Relaxed structures: Fm-3m ErAs(100) on Fm-3m Pt(100)

8 cells of ErAs(100) on 17 of Pt(100), with [010] along [03-5]; the film is strained by +0.0% and +0.0% in the plane and +0.2% along its normal. The learned potential PET-MAD placed the film on the substrate, for up to three pairs of terminations. DFT then relaxed up to 6 Å on each side of the interface, with the rest of the substrate held and the rest of the film rigid, and the same atoms of each slab alone.

The interface (40 As, 40 Er and 102 Pt atoms), relaxed in r2SCAN+rVV10:
182
Lattice="2.7828 11.131 0 -11.131 2.7828 0 0 0 38.4" pbc="T T F"
Pt -4.173 1.393 7.301
Pt -1.391 1.393 7.301
Pt -9.739 4.176 7.301
Pt -6.956 4.176 7.301
Pt -4.174 4.176 7.301
Pt -1.391 4.176 7.301
Pt -9.739 6.959 7.301
Pt -6.956 6.959 7.301
Pt -4.174 6.959 7.301
Pt -1.391 6.959 7.301
Pt 1.392 6.959 7.301
Pt -6.956 9.742 7.301
Pt -4.173 9.742 7.301
Pt -1.391 9.742 7.301
Pt 1.392 9.742 7.301
Pt -6.956 12.524 7.301
Pt -4.174 12.524 7.301
Pt 0 0 9.213
Pt -8.348 2.783 9.213
Pt -5.566 2.783 9.213
Pt -2.783 2.783 9.213
Pt 0 2.783 9.213
Pt -8.348 5.565 9.213
Pt -5.566 5.565 9.213
Pt -2.783 5.565 9.213
Pt 0 5.565 9.213
Pt -8.348 8.348 9.213
Pt -5.566 8.348 9.213
Pt -2.783 8.348 9.213
Pt 0 8.348 9.213
Pt -8.348 11.131 9.213
Pt -5.566 11.131 9.213
Pt -2.783 11.131 9.213
Pt 0 11.131 9.213
Pt -4.175 1.391 11.175
Pt -1.392 1.391 11.175
Pt -9.741 4.174 11.175
Pt -6.958 4.174 11.175
Pt -4.175 4.174 11.175
Pt -1.392 4.174 11.175
Pt -9.741 6.957 11.175
Pt -6.958 6.957 11.175
Pt -4.175 6.957 11.175
Pt -1.392 6.957 11.175
Pt 1.39 6.957 11.175
Pt -6.958 9.74 11.175
Pt -4.175 9.74 11.175
Pt -1.392 9.74 11.175
Pt 1.39 9.74 11.175
Pt -6.958 12.523 11.175
Pt -4.175 12.523 11.175
Pt -0.009 0.006 13.133
Pt -8.344 2.784 13.124
Pt -5.571 2.782 13.124
Pt -2.775 2.777 13.133
Pt -0.007 2.775 13.133
Pt -5.555 5.549 13.134
Pt -2.78 5.548 13.112
Pt -8.366 5.563 13.112
Pt -0.002 5.57 13.124
Pt -8.365 8.337 13.134
Pt -5.566 8.348 13.089
Pt 0.001 8.344 13.124
Pt -2.767 8.36 13.134
Pt -8.352 11.148 13.112
Pt -5.577 11.148 13.134
Pt -2.766 11.134 13.112
Pt 0.005 11.139 13.133
Pt -6.951 6.939 15.04
Pt -4.156 6.963 15.04
Pt -6.975 9.734 15.04
Pt -4.18 9.757 15.04
Pt -4.194 1.402 15.105
Pt -1.391 1.392 15.11
Pt -4.124 4.131 15.107
Pt -9.72 4.163 15.106
Pt -6.995 4.173 15.09
Pt -1.38 4.194 15.106
Pt -9.783 6.907 15.108
Pt -1.39 6.918 15.09
Pt 1.39 6.995 15.089
Pt 1.381 9.72 15.105
Pt -1.348 9.79 15.107
Pt -4.136 12.524 15.089
Pt -7.007 12.566 15.107
Pt -5.54 5.588 16.899
Pt -8.325 8.324 16.899
Pt -2.804 8.373 16.899
Pt -5.59 11.109 16.899
Pt -8.352 2.728 17.133
Pt -5.56 2.837 17.132
Pt 0.075 2.79 17.146
Pt -2.789 2.857 17.145
Pt 0.056 5.561 17.134
Pt -5.565 8.348 17.147
Pt -0.054 8.353 17.133
Pt -0.073 11.124 17.144
Pt -8.34 13.84 17.145
Pt -8.286 5.563 17.235
Pt -2.778 5.626 17.235
Pt -8.351 11.071 17.235
Pt -2.842 11.134 17.235
As -1.391 1.391 18.643
As -6.957 2.783 19.312
As 0 6.957 19.313
Er -4.241 1.979 19.412
Er -9.673 3.586 19.413
Er -0.805 4.242 19.412
As -3.564 4.815 19.438
As -9.1 6.345 19.438
Er 0.804 9.672 19.412
As -2.032 10.351 19.439
As -7.568 11.881 19.439
Er -6.33 5.598 19.48
Er -2.815 7.585 19.48
Er -8.317 9.111 19.48
Er -4.802 11.099 19.48
As -5.566 8.348 19.555
As -4.154 2.082 22.269
Er -6.957 2.783 22.264
As -9.759 3.483 22.269
As -0.701 4.154 22.269
Er -3.482 4.865 22.275
As -6.263 5.554 22.322
Er -9.049 6.265 22.275
Er 0 6.957 22.264
As -2.772 7.65 22.322
Er -5.565 8.348 22.32
As -8.359 9.046 22.322
As 0.701 9.759 22.269
Er -2.082 10.431 22.275
As -4.867 11.142 22.322
Er -7.648 11.831 22.275
Er -1.391 1.391 22.369
As -1.391 1.391 25.14
Er -4.174 2.087 25.14
As -6.957 2.782 25.14
Er -9.739 3.478 25.14
Er -0.695 4.174 25.14
As -3.478 4.869 25.14
Er -6.261 5.565 25.14
As -9.044 6.261 25.14
As 0 6.956 25.14
Er -2.783 7.652 25.14
As -5.565 8.348 25.14
Er -8.348 9.043 25.14
Er 0.696 9.739 25.14
As -2.087 10.435 25.14
Er -4.87 11.13 25.14
As -7.652 11.826 25.14
As -4.175 2.088 28.03
As -9.74 3.48 28.03
As -0.696 4.176 28.03
As -6.262 5.567 28.03
As -2.783 7.654 28.03
As -8.349 9.045 28.03
As 0.695 9.741 28.03
As -4.87 11.132 28.03
Er -1.391 1.392 28.062
Er -6.957 2.784 28.062
Er -3.478 4.871 28.062
Er -9.044 6.262 28.062
Er 0 6.958 28.062
Er -5.565 8.349 28.062
Er -2.087 10.436 28.062
Er -7.652 11.828 28.062
Er -4.176 2.09 30.864
Er -9.741 3.481 30.864
Er -0.697 4.177 30.864
Er -6.263 5.568 30.864
Er -2.784 7.655 30.864
Er -8.35 9.047 30.864
Er 0.694 9.743 30.864
Er -4.871 11.134 30.864
As -1.391 1.394 31.014
As -6.956 2.786 31.014
As -3.478 4.873 31.014
As -9.043 6.264 31.014
As 0 6.96 31.014
As -5.565 8.351 31.014
As -2.087 10.438 31.014
As -7.652 11.829 31.014

The strained slab of Fm-3m ErAs(100) alone (40 As and 40 Er atoms), relaxed in r2SCAN+rVV10:
80
Lattice="2.7828 11.131 0 -11.131 2.7828 0 0 0 25.6" pbc="T T F"
As -1.389 1.389 7.014
As -6.954 2.781 7.014
As -3.476 4.868 7.014
As -9.041 6.259 7.014
As 0.003 6.955 7.014
As -5.563 8.346 7.014
As -2.084 10.433 7.014
As -7.65 11.825 7.014
Er -4.172 2.085 7.177
Er -9.737 3.476 7.177
Er -0.693 4.172 7.177
Er -6.259 5.563 7.177
Er -2.78 7.651 7.177
Er -8.346 9.042 7.177
Er 0.698 9.738 7.177
Er -4.867 11.129 7.177
Er -1.389 1.389 9.924
Er -6.954 2.78 9.924
Er -3.476 4.867 9.924
Er -9.041 6.259 9.924
Er 0.003 6.955 9.924
Er -5.563 8.346 9.924
Er -2.084 10.433 9.924
Er -7.65 11.824 9.924
As -4.171 2.085 9.954
As -9.737 3.476 9.954
As -0.693 4.172 9.954
As -6.258 5.563 9.954
As -2.78 7.65 9.954
As -8.346 9.042 9.954
As 0.698 9.737 9.954
As -4.867 11.129 9.954
As -1.389 1.389 12.8
Er -4.171 2.085 12.8
As -6.954 2.78 12.8
Er -9.737 3.476 12.8
Er -0.693 4.172 12.8
As -3.476 4.867 12.8
Er -6.258 5.563 12.8
As -9.041 6.259 12.8
As 0.003 6.954 12.8
Er -2.78 7.65 12.8
As -5.563 8.346 12.8
Er -8.345 9.041 12.8
Er 0.698 9.737 12.8
As -2.084 10.433 12.8
Er -4.867 11.129 12.8
As -7.65 11.824 12.8
Er -1.389 1.39 15.723
As -4.172 2.087 15.69
Er -6.954 2.782 15.723
As -9.738 3.478 15.69
As -0.694 4.173 15.69
Er -3.476 4.869 15.723
As -6.259 5.565 15.69
Er -9.041 6.26 15.723
Er 0.003 6.956 15.723
As -2.781 7.652 15.69
Er -5.563 8.347 15.723
As -8.346 9.043 15.69
As 0.698 9.739 15.69
Er -2.084 10.434 15.723
As -4.868 11.13 15.69
Er -7.65 11.826 15.723
Er -4.173 2.088 18.525
Er -9.739 3.479 18.525
Er -0.695 4.175 18.525
Er -6.26 5.566 18.525
Er -2.782 7.654 18.525
Er -8.347 9.045 18.525
Er 0.697 9.741 18.525
Er -4.869 11.132 18.525
As -1.388 1.392 18.674
As -6.954 2.784 18.674
As -3.475 4.871 18.674
As -9.041 6.262 18.674
As 0.003 6.958 18.674
As -5.562 8.349 18.674
As -2.084 10.436 18.674
As -7.65 11.828 18.674
